Relaxed structures from a DFT study of the (-312) twin boundary in β-Ga2O3

They can include metastable forms and reference structures, such as a clean host or a free molecule. Learned potentials proposed many of the starting structures, and made any amorphous part.

One form of the boundary (60 Ga and 90 O atoms), relaxed in r2SCAN:
150
Lattice="4.3068 -6.3086 0 4.1018 6.3086 0 1.53 1.2204 30.5475" pbc="T T T"
O 4.126 3.174 0.085
O 2.254 -1.302 0.538
Ga 5.353 -4.495 0.61
Ga 4.176 -1.402 0.702
O 6.248 -1.239 0.771
O 4.354 0.547 1.187
Ga 6.409 0.707 1.286
O 4.242 -5.715 1.415
Ga 5.268 3.805 1.387
O 2.144 2.462 1.947
O 6.326 2.479 2.085
O 4.44 -2.047 2.518
Ga 3.279 1.168 2.564
Ga 6.351 -2.067 2.681
O 4.119 4.364 2.765
O 6.498 -0.143 3.155
Ga 4.319 6.315 3.228
O 2.178 -0.108 3.261
Ga 3.418 -3.292 3.402
O 4.345 1.764 3.927
O 4.292 -4.687 4.175
O 6.605 -2.555 4.579
Ga 5.484 0.469 4.581
Ga 4.203 3.614 4.663
O 2.263 -2.564 4.757
Ga 2.451 -0.612 5.036
O 4.54 5.542 5.098
O 4.367 -0.89 5.2
Ga 5.407 -2.313 5.923
Ga 4.486 -5.419 6.127
O 6.438 0.937 6.118
O 2.168 0.861 6.239
O 4.489 2.794 6.336
O 4.181 -3.53 6.521
Ga 6.375 2.864 6.488
Ga 3.58 1.486 7.282
O 5.961 -1.962 7.714
O 4.397 -0.034 7.84
O 8.166 0.126 7.796
O 2.258 -2.34 8.045
Ga 6.303 -0.078 7.968
Ga 4.04 -1.837 8.482
O 3.786 2.598 8.836
O 4.486 -3.577 9.261
Ga 2.055 2.724 9.42
Ga 5.175 3.707 9.491
Ga 8.421 0.652 9.618
O 1.925 0.833 9.604
O 6.481 0.706 9.675
O 3.969 -1.259 10.247
O 4.123 5.061 10.212
Ga 3.051 0.157 10.911
O 6.177 3.187 11.01
Ga 4.184 -2.94 11.146
O 6.175 -2.925 11.109
Ga 6.06 1.286 11.474
O 8.174 1.446 11.554
Ga 7.382 -1.682 11.673
O 4.149 1.381 11.721
O 1.894 -0.447 12.234
O 6.204 -0.43 12.321
O 3.914 -2.312 12.906
Ga 5.18 -5.41 12.957
Ga 6.088 4.105 13.025
O 4.071 3.972 13.092
O 5.945 2.184 13.492
Ga 5.088 -1.089 13.638
Ga 3.916 2.006 13.563
O 1.993 2.114 13.739
O 8.123 0.285 14.241
O 4.006 0.227 14.324
Ga 7.044 1.626 14.894
O 5.854 4.711 14.852
O 6.166 -1.657 15.047
Ga 3.921 4.811 14.997
O 3.772 2.877 15.5
Ga 6.018 -3.591 15.55
O 4.085 -3.49 15.695
Ga 2.895 -0.405 15.653
O 5.932 0.993 16.223
O 1.815 0.936 16.306
O 7.946 -0.894 16.809
Ga 4.851 2.31 16.909
Ga 6.023 -0.786 16.985
O 3.993 -0.963 17.055
Ga 3.851 -2.885 17.523
O 5.868 -2.751 17.456
O 6.024 3.533 17.641
Ga 4.758 6.63 17.59
O 3.734 1.65 18.226
O 8.044 1.667 18.314
O 5.789 -0.16 18.826
Ga 2.556 2.902 18.875
O 1.765 -0.225 18.993
Ga 3.879 -0.066 19.074
O 3.764 4.146 19.438
Ga 5.754 4.16 19.401
O 3.762 -1.967 19.538
Ga 6.888 1.063 19.637
O 5.815 -3.84 20.335
O 5.969 2.479 20.3
O 8.013 0.387 20.943
O 3.458 0.514 20.873
Ga 1.518 0.569 20.93
Ga 4.763 -2.487 21.057
Ga 7.884 -1.504 21.127
O 5.453 4.797 21.287
O 6.152 -1.378 21.711
Ga 5.898 3.057 22.066
O 7.681 3.561 22.503
Ga 3.636 1.299 22.579
O 5.542 1.254 22.708
O 1.772 1.094 22.752
O 3.978 3.182 22.834
Ga 6.359 -0.265 23.266
O 5.757 4.751 24.027
Ga 3.564 -1.644 24.059
O 5.45 -1.574 24.212
O 7.771 0.359 24.308
O 3.501 0.284 24.429
Ga 5.452 6.639 24.421
Ga 4.531 3.533 24.625
O 5.571 2.11 25.347
O 5.399 -4.322 25.449
Ga 7.488 1.832 25.511
O 7.676 3.784 25.791
Ga 5.735 -2.394 25.885
Ga 4.454 0.751 25.966
O 3.333 3.775 25.968
O 5.646 5.908 26.372
O 5.594 -0.543 26.62
Ga 6.521 4.512 27.146
Ga 5.619 -5.095 27.32
O 7.761 1.329 27.286
O 3.441 1.364 27.393
O 5.819 -3.144 27.783
Ga 3.588 3.287 27.867
Ga 6.66 0.053 27.983
O 5.499 3.267 28.029
O 3.612 -1.259 28.462
O 7.794 -1.241 28.601
O 5.697 6.935 29.133
Ga 4.671 -2.585 29.16
Ga 3.53 0.513 29.261
O 5.584 0.673 29.361
O 3.691 2.459 29.777
Ga 5.762 2.622 29.845
Ga 4.585 5.715 29.937
O 7.685 2.522 30.01
O 5.813 -1.954 30.463

One form of the boundary (68 Ga and 102 O atoms), relaxed in r2SCAN:
170
Lattice="4.3068 -6.3086 0 4.1018 6.3086 0 2.1984 -0.6952 35.0032" pbc="T T T"
O 3.244 0.888 0.209
Ga 5.319 1.051 0.29
O 7.25 0.937 0.443
Ga 4.149 4.164 0.378
O 5.381 -3.533 0.936
O 5.23 2.832 1.039
O 3.361 -1.627 1.543
Ga 2.14 1.44 1.61
Ga 5.296 -1.744 1.679
O 7.352 -1.582 1.772
O 5.456 0.208 2.188
Ga 7.501 0.357 2.279
Ga 2.252 -2.847 2.355
O 1.019 0.236 2.423
O 3.272 2.088 2.901
O 3.327 -4.165 3.062
O 5.554 -2.322 3.513
Ga 4.384 0.801 3.581
Ga 3.163 3.848 3.683
O 5.215 3.998 3.73
O 7.623 -0.514 4.193
Ga 1.256 -0.344 4.246
O 3.224 -0.402 4.335
Ga 4.481 -3.531 4.365
O 5.501 1.388 4.927
O 5.483 -4.897 5.068
O 3.383 3.155 5.51
Ga 6.599 0.087 5.623
Ga 5.303 3.163 5.674
O 3.403 -2.913 5.782
O 1.394 -1.222 6.023
Ga 3.472 -0.974 6.087
O 5.386 -1.098 6.319
Ga 2.324 1.954 6.46
O 7.734 0.525 7.049
O 3.093 0.473 7.266
O 5.68 2.615 7.413
Ga 3.465 -3.973 7.557
O 5.377 -3.578 7.646
Ga 4.646 5.5 7.635
Ga 5.988 -1.831 7.944
O 3.453 4.265 8.265
O 1.858 -1.284 8.843
O 5.07 -0.784 9.101
Ga 5.289 3.17 9.231
Ga 3.238 0.016 9.262
O 7.122 2.37 9.391
O 3.91 1.87 9.65
O 5.71 -5.197 10.228
Ga 3.938 -4.985 10.549
O 7.429 -0.423 10.847
Ga 5.517 -0.818 10.935
Ga 2.596 2.347 10.858
O 3.629 -0.539 11.08
O 5.145 3.628 11.227
O 5.683 -2.628 11.444
Ga 4.376 5.108 12.031
O 7.438 2.057 12.173
Ga 5.523 2.181 12.407
O 3.446 1.932 12.47
O 5.455 0.242 12.71
Ga 3.253 0.009 12.819
Ga 4.548 -3.066 12.87
O 1.333 0.001 12.982
O 7.536 -1.742 13.424
O 3.448 -1.766 13.566
Ga 6.533 -0.377 14.125
Ga 3.308 2.811 14.248
O 5.276 2.751 14.16
O 5.573 -3.667 14.3
Ga 5.42 -5.615 14.808
O 3.164 0.844 14.762
Ga 6.433 3.958 14.912
O 7.606 0.835 14.974
O 5.377 -1.012 15.426
O 5.322 5.244 15.595
O 7.379 -2.917 16.072
Ga 4.303 0.305 16.135
Ga 5.452 -2.795 16.213
O 3.403 -2.947 16.305
O 5.302 -4.731 16.72
Ga 7.344 1.408 16.805
Ga 8.502 -1.716 16.892
O 5.411 1.515 16.957
O 7.426 -0.378 17.547
O 3.181 -0.317 17.456
O 5.196 -2.21 18.047
Ga 2.105 1.021 18.111
Ga 3.263 -2.103 18.198
O 5.305 4.036 18.283
O 7.204 2.252 18.698
Ga 5.155 2.099 18.79
Ga 6.304 -1 18.868
O 3.228 2.222 18.931
O 5.285 -5.939 19.408
O 5.23 0.317 19.577
O 3.001 -1.531 20.03
Ga 4.174 -4.654 20.091
O 7.443 -1.539 20.241
Ga 5.187 4.919 20.195
O 5.034 2.972 20.704
Ga 7.299 -3.506 20.755
O 5.331 -3.446 20.843
Ga 4.074 -0.318 20.878
O 7.159 1.071 21.438
O 3.071 1.047 21.579
O 9.274 -0.696 22.021
Ga 6.059 2.371 22.133
Ga 7.354 -0.704 22.184
O 5.152 -0.937 22.293
O 7.161 -2.628 22.533
Ga 5.084 -2.876 22.596
O 3.169 -2.752 22.83
Ga 6.231 -5.804 22.972
O 4.924 1.933 23.559
O 5.462 -4.323 23.776
O 6.978 -0.156 23.924
Ga 8.011 -3.042 24.145
Ga 5.09 0.123 24.068
O 3.178 -0.272 24.157
Ga 6.669 4.29 24.454
O 4.897 4.502 24.775
O 6.697 -2.565 25.353
O 3.485 -3.065 25.612
Ga 7.369 -0.711 25.741
Ga 5.318 -3.865 25.772
O 5.537 0.089 25.902
O 8.749 0.589 26.16
O 7.154 -4.96 26.738
Ga 4.619 1.136 27.059
Ga 5.961 -6.195 27.368
O 5.23 2.883 27.358
Ga 7.142 3.278 27.446
O 4.927 -3.311 27.59
O 7.514 -1.169 27.737
O 2.873 -1.22 27.954
Ga 8.283 -2.649 28.543
O 5.221 0.403 28.684
Ga 7.135 0.279 28.916
O 9.213 0.527 28.98
O 7.204 2.218 29.221
Ga 5.304 -3.858 29.33
Ga 4.008 -0.783 29.38
O 7.224 -3.85 29.493
O 5.124 4.201 29.935
O 5.106 -2.083 30.076
Ga 6.126 2.836 30.638
O 7.383 -0.293 30.669
Ga 9.351 -0.351 30.757
O 2.984 -0.181 30.811
O 5.392 -4.693 31.273
Ga 7.444 -4.543 31.32
Ga 6.223 -1.497 31.422
O 5.053 1.627 31.49
O 7.28 3.47 31.942
O 7.335 -2.783 32.103
O 9.588 -0.931 32.58
Ga 8.354 2.151 32.648
Ga 3.106 -1.052 32.724
O 5.151 -0.903 32.815
O 3.255 0.887 33.231
Ga 5.311 1.048 33.325
Ga 8.467 -2.135 33.393
O 7.246 0.932 33.461
O 5.377 -3.527 33.964
O 5.226 2.837 34.067
Ga 6.458 -4.86 34.625
O 3.357 -1.632 34.56
Ga 5.288 -1.746 34.713
O 7.363 -1.583 34.794

One form of the boundary (64 Ga and 96 O atoms), relaxed in r2SCAN:
160
Lattice="4.3068 -6.3086 0 4.1018 6.3086 0 1.406 -1.7952 32.9511" pbc="T T T"
O 5.404 -2.263 0.217
Ga 3.169 4.203 0.297
Ga 6.306 1.008 0.389
O 5.1 4.097 0.445
O 3.224 -0.373 0.921
O 7.379 -0.325 1.066
O 1.2 1.513 1.524
Ga 4.304 -1.687 1.607
Ga 3.123 1.405 1.684
O 5.191 1.576 1.774
O 3.299 3.361 2.182
Ga 5.353 3.513 2.278
Ga 4.422 -6.006 2.368
O 3.188 -2.903 2.413
O 5.402 -1.039 2.937
O 1.157 -1.029 3.084
O 3.372 0.752 3.495
Ga 6.544 -2.315 3.569
Ga 5.277 0.739 3.684
O 7.369 0.857 3.74
O 5.453 -3.61 4.239
Ga 3.487 -3.497 4.213
O 5.443 2.667 4.155
Ga 2.366 -0.492 4.392
O 7.585 -1.738 4.975
O 3.222 -1.888 5.19
O 5.515 0.226 5.549
Ga 7.418 0.13 5.637
Ga 4.419 3.25 5.576
O 1.229 0.223 5.757
O 3.718 -4.274 6.033
Ga 5.745 -4.134 6.006
O 3.342 1.853 6.166
Ga 4.363 0.437 6.99
Ga 3.493 -2.619 7.102
O 5.272 3.842 7.142
O 5.435 -2.624 7.168
O 7.647 -0.503 7.408
Ga 1.266 -0.56 7.506
O 3.157 -0.797 7.647
Ga 6.733 -1.951 8.31
O 5.338 0.837 8.519
O 3.02 -3.631 8.606
O 3.242 2.73 8.674
Ga 5.206 2.702 8.727
O 5.299 -5.653 8.901
Ga 7.409 0.849 9.127
O 7.261 -0.985 9.806
Ga 2.095 1.836 9.835
O 5.283 -3.194 10.414
O 5.069 3.2 10.521
O 7.054 1.353 11.027
Ga 4.041 4.617 11.119
O 3.134 1.266 11.274
Ga 5.202 1.487 11.437
Ga 4.141 -3.678 11.693
O 4.931 -0.354 11.848
O 1.079 -0.495 11.959
Ga 3.031 -0.515 12.066
O 7.195 -2.292 12.444
O 3.047 -2.372 12.467
Ga 6.097 -0.988 13.112
O 5.18 -4.222 13.239
O 4.862 2.152 13.162
Ga 2.915 2.277 13.221
Ga 5.005 -6.142 13.771
O 2.792 0.338 13.793
Ga 6.038 3.378 13.847
O 7.195 0.254 13.93
O 4.945 -1.579 14.438
O 4.954 4.695 14.539
O 6.977 -3.455 15.045
Ga 5.04 -3.364 15.164
Ga 3.924 -0.238 15.171
O 2.996 -3.512 15.26
O 4.9 -5.292 15.692
Ga 8.129 -2.263 15.841
Ga 6.95 0.859 15.766
O 5.031 0.98 15.95
O 2.769 -0.867 16.45
O 7.046 -0.928 16.501
O 4.784 -2.775 17.001
Ga 1.686 0.468 17.11
Ga 2.865 -2.654 17.185
O 4.914 3.497 17.259
O 6.818 1.717 17.691
Ga 5.891 -1.558 17.78
Ga 4.774 1.569 17.787
O 2.838 1.66 17.906
O 4.86 -6.49 18.412
O 4.87 -0.216 18.513
O 2.62 -2.049 19.022
Ga 3.776 -5.173 19.104
O 7.023 -2.133 19.158
Ga 4.809 4.346 19.181
Ga 6.9 -4.072 19.73
O 4.635 2.427 19.712
O 4.952 -3.948 19.789
Ga 3.718 -0.808 19.84
O 2.62 0.497 20.507
O 6.768 0.577 20.484
Ga 6.783 -1.28 20.885
O 8.736 -1.301 20.992
O 4.884 -1.441 21.103
Ga 5.674 1.883 21.258
Ga 4.613 -3.283 21.514
O 6.681 -3.061 21.678
Ga 5.773 -6.413 21.832
O 2.761 -3.148 21.924
O 4.746 -4.995 22.43
O 4.532 1.399 22.537
Ga 7.719 -3.631 23.116
O 2.554 -0.811 23.145
Ga 2.405 -2.644 23.824
O 4.516 3.858 24.05
Ga 4.609 -4.497 24.224
O 6.573 -4.526 24.277
O 6.794 1.836 24.345
O 4.477 -2.632 24.432
Ga 3.082 0.156 24.641
O 6.658 -0.999 25.304
Ga 8.549 -1.235 25.445
O 2.167 -1.292 25.543
O 4.543 -5.637 25.81
O 4.38 0.828 25.783
Ga 6.321 0.823 25.849
Ga 5.451 -2.232 25.961
O 6.473 -3.648 26.785
Ga 4.07 2.338 26.945
O 6.096 2.479 26.918
O 8.586 -2.018 27.194
Ga 2.397 -1.925 27.314
Ga 5.396 -5.046 27.375
O 4.3 -2.022 27.402
O 6.593 0.092 27.761
O 2.23 -0.057 27.976
Ga 7.449 -1.303 28.559
Ga 6.328 1.702 28.738
O 4.361 1.815 28.712
O 4.372 -4.463 28.796
O 2.446 -2.652 29.211
Ga 4.537 -2.535 29.267
Ga 3.27 0.52 29.382
O 6.442 -2.547 29.457
O 8.657 -0.766 29.867
O 4.413 -0.757 30.014
O 6.627 1.108 30.538
Ga 5.393 4.211 30.583
Ga 4.461 -5.308 30.673
O 6.516 -5.156 30.769
O 4.624 -3.371 31.177
Ga 6.692 -3.201 31.267
Ga 5.511 -0.108 31.344
O 8.615 -3.308 31.427
O 2.436 -1.47 31.885
O 6.591 -1.422 32.03
O 4.715 -5.892 32.506
Ga 3.508 -2.803 32.562
Ga 6.645 -5.998 32.654
O 4.411 0.467 32.734

One form of the boundary (64 Ga and 96 O atoms), relaxed in r2SCAN:
160
Lattice="4.3068 -6.3086 0 4.1018 6.3086 0 1.1795 2.6324 32.4229" pbc="T T T"
O 4.231 -3.127 0.052
O 6.464 -1.272 0.559
Ga 5.256 1.795 0.61
Ga 4.086 4.912 0.7
O 2.054 -1.233 0.791
O 4.454 -5.761 1.207
Ga 2.208 0.699 1.281
Ga 5.352 -2.492 1.362
O 4.139 0.585 1.419
O 6.386 2.437 1.905
O 2.113 2.477 2.03
O 4.352 4.308 2.521
Ga 7.483 1.148 2.608
Ga 2.181 -2.095 2.682
O 4.248 -1.923 2.751
O 2.34 -0.147 3.211
Ga 4.408 -0.007 3.238
Ga 3.247 3.101 3.344
O 6.35 -0.042 3.425
O 4.482 -4.537 3.947
O 4.274 1.742 4.04
O 2.456 -2.797 4.464
Ga 1.277 0.477 4.608
Ga 4.357 -2.775 4.727
O 6.399 -2.645 4.706
O 4.545 -0.805 5.114
Ga 6.633 -0.691 5.191
O 4.244 5.519 5.243
Ga 5.465 2.322 5.338
O 2.267 1.085 6.076
O 6.389 1.019 6.277
Ga 3.549 -0.171 6.523
O 4.273 3.039 6.538
O 4.585 -3.283 6.623
Ga 2.316 2.948 6.632
O 2.429 -1.549 6.945
O 6.696 -1.507 7.011
Ga 4.645 4.799 6.958
Ga 3.223 -2.991 7.885
Ga 6.464 0.065 7.948
O 4.468 0.049 8.076
O 4.16 6.212 8.052
O 2.539 2.367 8.542
Ga 1.165 1.134 8.776
O 5.802 3.439 8.96
O 4.062 -4.066 9.239
O 6.171 0.233 9.828
Ga 4.241 0.09 9.909
O 2.034 0.118 10.091
Ga 3.213 2.992 10.138
Ga 5.993 4.479 10.491
Ga 7.171 1.544 10.61
O 3.896 -1.541 10.655
O 4.041 4.469 10.773
O 1.695 2.73 11.193
O 3.894 1.409 11.276
O 6.257 2.833 11.509
Ga 5.028 -2.226 11.911
Ga 1.811 0.954 11.906
O 8.22 0.822 12.007
Ga 3.752 5.204 12.53
O 5.853 5.401 12.496
Ga 5.007 2.173 12.623
O 6.132 -0.98 12.695
O 3.985 -2.838 13.306
O 3.857 3.415 13.314
O 1.656 1.539 13.764
Ga 2.834 -1.526 13.873
Ga 8.118 1.664 13.943
O 6.02 1.51 14.027
O 7.951 -0.261 14.435
Ga 5.88 -0.43 14.534
O 3.943 -0.271 14.639
Ga 2.733 2.757 14.605
O 5.819 4.146 15.191
O 5.98 -2.215 15.288
O 7.84 2.216 15.793
Ga 4.743 5.489 15.841
Ga 5.907 2.354 15.929
O 3.84 2.216 16.008
O 5.748 0.416 16.415
Ga 3.681 0.278 16.494
Ga 4.845 -2.857 16.582
O 1.748 0.417 16.629
O 3.608 4.847 17.135
O 3.769 -1.513 17.232
Ga 6.855 -0.124 17.818
O 5.645 2.903 17.784
Ga 3.708 3.063 17.889
O 1.637 2.894 17.988
O 3.568 1.122 18.396
Ga 1.47 0.968 18.48
Ga 6.754 4.158 18.55
O 7.932 1.094 18.659
O 5.731 -0.783 19.109
O 5.603 5.47 19.117
O 3.456 3.612 19.728
Ga 4.581 0.46 19.8
O 3.736 -2.768 19.927
Ga 5.836 -2.572 19.893
O 1.368 1.81 20.416
Ga 7.778 1.678 20.517
Ga 4.56 4.859 20.512
O 3.331 -0.201 20.914
O 5.694 1.224 21.147
O 7.893 -0.098 21.23
O 5.547 -1.837 21.65
Ga 2.417 1.088 21.813
O 5.692 4.173 21.768
Ga 3.595 -1.847 21.931
Ga 6.375 -0.36 22.285
O 7.555 2.514 22.332
Ga 5.347 2.542 22.514
O 3.417 2.4 22.595
O 5.526 6.699 23.184
O 3.787 -0.806 23.463
Ga 8.423 1.499 23.647
O 7.049 0.266 23.881
O 5.12 2.583 24.347
O 5.428 -3.58 24.371
Ga 3.124 2.568 24.475
Ga 6.365 5.623 24.538
O 2.892 4.139 25.412
Ga 4.944 -2.167 25.465
O 7.159 4.181 25.478
Ga 7.272 -0.316 25.791
O 5.004 5.916 25.8
O 5.315 -0.406 25.885
Ga 6.039 2.804 25.9
O 3.199 1.614 26.146
O 7.321 1.547 26.346
Ga 4.123 0.31 27.085
O 5.344 -2.887 27.18
Ga 2.955 3.323 27.232
O 5.043 3.438 27.309
O 3.189 5.278 27.717
Ga 5.231 5.408 27.696
Ga 8.311 2.156 27.815
O 7.132 5.43 27.959
O 5.314 0.89 28.383
O 5.106 7.169 28.476
O 3.238 2.674 28.998
Ga 6.341 -0.469 29.079
Ga 5.181 2.64 29.185
O 7.248 2.78 29.212
O 5.341 4.556 29.672
Ga 7.407 4.728 29.741
Ga 2.105 1.485 29.815
O 5.236 -1.676 29.902
O 7.475 0.155 30.393
O 3.202 0.196 30.518
O 5.449 2.048 31.004
Ga 7.381 1.934 31.142
Ga 4.236 5.125 31.061
O 5.134 8.393 31.216
O 7.535 3.866 31.632
Ga 5.502 -2.279 31.723
Ga 4.332 0.837 31.812
O 3.124 3.904 31.864
O 5.357 5.76 32.371
